Relaxed structures: Pm-3m RuAl(100) on Pa-3 ZnSe2(100)

9 cells of RuAl(100) on 2 of ZnSe2(100), with [001] along [011]; the film is strained by −0.6% and −0.6% in the plane and +0.8% along its normal. The learned potential PET-MAD placed the film on the substrate, for up to three pairs of terminations. DFT then relaxed up to 6 Å on each side of the interface, with the rest of the substrate held and the rest of the film rigid, and the same atoms of each slab alone.

The interface (36 Al, 36 Ru, 64 Se and 32 Zn atoms), relaxed in r2SCAN+rVV10:
168
Lattice="6.2798 6.2798 0 -6.2798 6.2798 0 0 0 50.4" pbc="T T F"
Se -0.696 0.822 7.268
Se -2.44 3.956 7.265
Se 3.84 3.956 7.265
Se -0.696 7.102 7.268
Zn -0.212 3.19 8.236
Zn -2.92 6.321 8.23
Zn 3.36 6.321 8.23
Zn -0.212 9.47 8.236
Se 2.442 2.524 8.555
Se -5.579 5.669 8.557
Se 0.701 5.669 8.557
Se 2.442 8.804 8.555
Se -0.703 2.444 10.545
Se -2.431 5.583 10.546
Se 3.848 5.583 10.546
Se -0.703 8.723 10.545
Zn 3.076 3.109 11.062
Zn -6.205 6.249 11.064
Zn 0.075 6.249 11.064
Zn 3.076 9.389 11.062
Se 0.694 3.829 11.848
Se -3.827 6.971 11.847
Se 2.453 6.971 11.847
Se 0.694 10.109 11.848
Se -0.683 0.683 13.602
Se -2.457 3.823 13.602
Se 3.823 3.823 13.602
Se -0.683 6.963 13.602
Zn 0 3.14 14.285
Zn -3.14 6.28 14.285
Zn 3.14 6.28 14.285
Zn 0 9.42 14.285
Se 2.457 2.457 14.968
Se -5.597 5.597 14.968
Se 0.683 5.597 14.968
Se 2.457 8.736 14.968
Se -0.683 2.457 16.742
Se -2.457 5.596 16.742
Se 3.823 5.596 16.742
Se -0.683 8.737 16.742
Zn 0 0 17.425
Zn -3.14 3.14 17.425
Zn 3.14 3.14 17.425
Zn 0 6.28 17.425
Se 0.683 3.823 18.108
Se -3.823 6.963 18.108
Se 2.457 6.963 18.108
Se 0.683 10.103 18.108
Se -0.683 0.683 19.881
Se -2.457 3.823 19.881
Se 3.823 3.823 19.881
Se -0.683 6.963 19.881
Zn 0 3.14 20.565
Zn -3.14 6.28 20.565
Zn 3.14 6.28 20.565
Zn 0 9.42 20.565
Se 2.457 2.457 21.248
Se -5.597 5.597 21.248
Se 0.683 5.597 21.248
Se 2.457 8.736 21.248
Se -0.683 2.457 23.021
Se -2.457 5.596 23.021
Se 3.823 5.596 23.021
Se -0.683 8.737 23.021
Zn 0 0 23.705
Zn -3.14 3.14 23.705
Zn 3.14 3.14 23.705
Zn 0 6.28 23.705
Se 0.683 3.823 24.388
Se -3.823 6.963 24.388
Se 2.457 6.963 24.388
Se 0.683 10.103 24.388
Se -0.432 0.664 26.113
Se -2.361 3.679 26.316
Se 3.743 3.995 26.348
Se -0.891 6.991 26.475
Zn -3.288 5.976 26.613
Zn 3.479 6.48 26.643
Zn -0.039 9.481 26.679
Se 2.34 8.572 27.5
Se 0.744 11.75 27.58
Se 2.42 2.614 27.783
Zn -0.146 3.564 28.035
Se 0.405 5.903 28.18
Se -0.936 1.662 29.164
Zn -2.322 9.372 29.571
Zn 3.197 8.969 29.876
Se -0.121 8.97 30.574
Zn -0.592 6.463 30.698
Se -2.404 4.805 30.842
Se 3.877 5.153 30.901
Se 2.071 6.935 30.93
Zn -1.234 1.772 31.51
Se 0.766 3.911 31.518
Se -5.503 5.814 31.543
Se -3.203 8.02 31.555
Ru 0.956 1.745 32.825
Ru 2.918 3.888 32.789
Ru -3.388 5.902 32.811
Ru 0.85 5.958 32.813
Ru -1.153 8.053 32.782
Ru 0.768 10.036 32.82
Ru -1.262 3.894 32.888
Ru 5.029 5.915 32.888
Ru 2.891 8.071 32.863
Al -1.231 5.984 34.341
Al -1.271 1.775 34.35
Al -3.41 3.841 34.374
Al 0.85 3.875 34.403
Al -5.436 5.887 34.406
Al 2.893 5.983 34.369
Al -3.289 8.043 34.395
Al 0.868 8.017 34.45
Al -1.238 10.106 34.368
Ru 0.846 1.754 35.841
Ru -1.255 3.869 35.841
Ru 2.931 3.853 35.839
Ru -3.341 5.95 35.843
Ru 5.019 5.957 35.833
Ru 0.832 5.936 35.868
Ru -1.252 8.034 35.858
Ru 2.952 8.045 35.871
Ru 0.833 10.128 35.873
Al -1.24 1.766 37.353
Al 0.838 3.842 37.358
Al -3.341 3.858 37.359
Al -5.442 5.949 37.353
Al -1.257 5.945 37.367
Al 2.937 5.942 37.358
Al -3.347 8.043 37.359
Al 0.844 8.038 37.364
Al -1.26 10.14 37.353
Ru 0.842 1.76 38.861
Ru -1.252 3.854 38.861
Ru 2.935 3.854 38.861
Ru -3.345 5.947 38.861
Ru 0.842 5.947 38.861
Ru 5.028 5.947 38.861
Ru -1.251 8.04 38.861
Ru 2.935 8.04 38.861
Ru 0.842 10.134 38.861
Al -1.251 1.76 40.32
Al -3.345 3.853 40.32
Al 0.842 3.853 40.32
Al -5.438 5.946 40.32
Al -1.251 5.946 40.32
Al 2.935 5.946 40.32
Al -3.345 8.04 40.32
Al 0.842 8.04 40.32
Al -1.251 10.133 40.32
Ru 0.841 1.758 41.875
Ru -1.252 3.851 41.875
Ru 2.934 3.851 41.875
Ru -3.346 5.944 41.875
Ru 0.841 5.944 41.875
Ru 5.028 5.944 41.875
Ru -1.252 8.038 41.875
Ru 2.934 8.038 41.875
Ru 0.841 10.131 41.875
Al -1.251 1.761 43.157
Al -3.345 3.854 43.157
Al 0.842 3.854 43.157
Al -5.438 5.947 43.157
Al -1.251 5.947 43.157
Al 2.935 5.947 43.157
Al -3.345 8.04 43.157
Al 0.842 8.04 43.157
Al -1.251 10.134 43.157

The strained slab of Pm-3m RuAl(100) alone (36 Al and 36 Ru atoms), relaxed in r2SCAN+rVV10:
72
Lattice="6.2798 6.2798 0 -6.2798 6.2798 0 0 0 24" pbc="T T F"
Ru 0.865 1.495 6.896
Ru 2.99 4.056 6.914
Ru 0.763 5.737 6.915
Ru -3.225 6.181 6.938
Ru 2.932 8.309 6.893
Ru 0.712 9.886 6.932
Ru -1.334 3.957 6.961
Ru 5.097 5.851 6.96
Ru -1.241 8.034 6.979
Al -1.248 1.756 8.31
Al 0.832 3.725 8.313
Al 2.94 6.07 8.311
Al -3.39 3.956 8.387
Al -5.405 5.84 8.383
Al -1.229 5.96 8.444
Al 0.861 7.914 8.387
Al -3.355 8.165 8.384
Al -1.284 10.122 8.434
Ru 0.832 1.719 9.831
Ru -1.258 3.841 9.827
Ru 2.909 3.91 9.843
Ru 0.864 5.887 9.843
Ru 5.029 5.955 9.828
Ru 2.947 8.078 9.831
Ru -3.341 5.992 9.851
Ru -1.251 8.04 9.865
Ru 0.829 10.085 9.851
Al -1.252 1.758 11.345
Al 0.828 3.823 11.346
Al -3.345 3.868 11.339
Al -5.443 5.928 11.34
Al -1.245 5.935 11.345
Al 2.946 5.973 11.347
Al 0.852 8.011 11.34
Al -3.355 8.066 11.341
Al -1.262 10.143 11.346
Ru 0.841 1.759 12.822
Ru -1.253 3.852 12.822
Ru 2.934 3.852 12.822
Ru -3.346 5.945 12.822
Ru 0.84 5.945 12.822
Ru 5.027 5.945 12.822
Ru -1.253 8.039 12.822
Ru 2.934 8.039 12.822
Ru 0.841 10.132 12.822
Al -1.253 1.758 14.281
Al -3.346 3.851 14.281
Al 0.841 3.851 14.281
Al -5.439 5.944 14.281
Al -1.253 5.944 14.281
Al 2.934 5.944 14.281
Al -3.346 8.038 14.281
Al 0.841 8.038 14.281
Al -1.253 10.131 14.281
Ru 0.84 1.756 15.837
Ru -1.254 3.849 15.837
Ru 2.933 3.849 15.837
Ru -3.347 5.943 15.837
Ru 0.84 5.943 15.837
Ru 5.026 5.943 15.837
Ru -1.254 8.036 15.837
Ru 2.933 8.036 15.837
Ru 0.84 10.129 15.837
Al -1.253 1.759 17.118
Al -3.346 3.852 17.118
Al 0.841 3.852 17.118
Al -5.439 5.945 17.118
Al -1.253 5.945 17.118
Al 2.934 5.945 17.118
Al -3.346 8.039 17.118
Al 0.841 8.039 17.118
Al -1.253 10.132 17.118
